Relaxed structures: P42/mnm MoO2(100) on P4/mmm MnPt(101)

2 cells of MoO2(100) on 1 of MnPt(101), with [01-1] along [1-1-1]; the film is strained by +1.8% and −3.6% in the plane and +1.2% along its normal. The learned potential PET-MAD placed the film on the substrate, for up to three pairs of terminations. DFT then relaxed up to 6 Å on each side of the interface, with the rest of the substrate held and the rest of the film rigid, and the same atoms of each slab alone.

The strained slab of P42/mnm MoO2(100) alone (10 Mo and 20 O atoms), relaxed in r2SCAN+rVV10:
30
Lattice="5.4112 0 0 2.4604 4.8195 0 0 0 25.6" pbc="T T F"
O 1.439 2.342 6.661
O 2.669 4.801 6.66
Mo 5.964 1.29 8.011
Mo 7.112 3.742 7.952
O 5.385 3.082 8.642
O 4.199 0.743 8.667
O 2.761 3.106 9.303
O 1.669 0.615 9.357
Mo 3.276 1.451 10.375
Mo 4.4 3.606 10.375
O 6.014 4.428 11.293
O 4.879 1.968 11.384
O 2.131 2.006 11.806
O 3.351 4.364 11.797
Mo 5.951 1.296 12.836
Mo 7.181 3.706 12.836
O 4.393 0.592 13.914
O 5.624 3.002 13.914
O 1.673 0.581 14.285
O 2.903 2.99 14.285
Mo 3.253 1.275 15.283
Mo 4.483 3.685 15.283
O 4.813 1.976 16.425
O 6.043 4.386 16.425
O 2.185 1.955 16.883
O 3.415 4.365 16.883
Mo 5.944 1.301 17.731
Mo 7.175 3.71 17.731
O 5.136 0.187 19.062
O 6.367 2.597 19.062
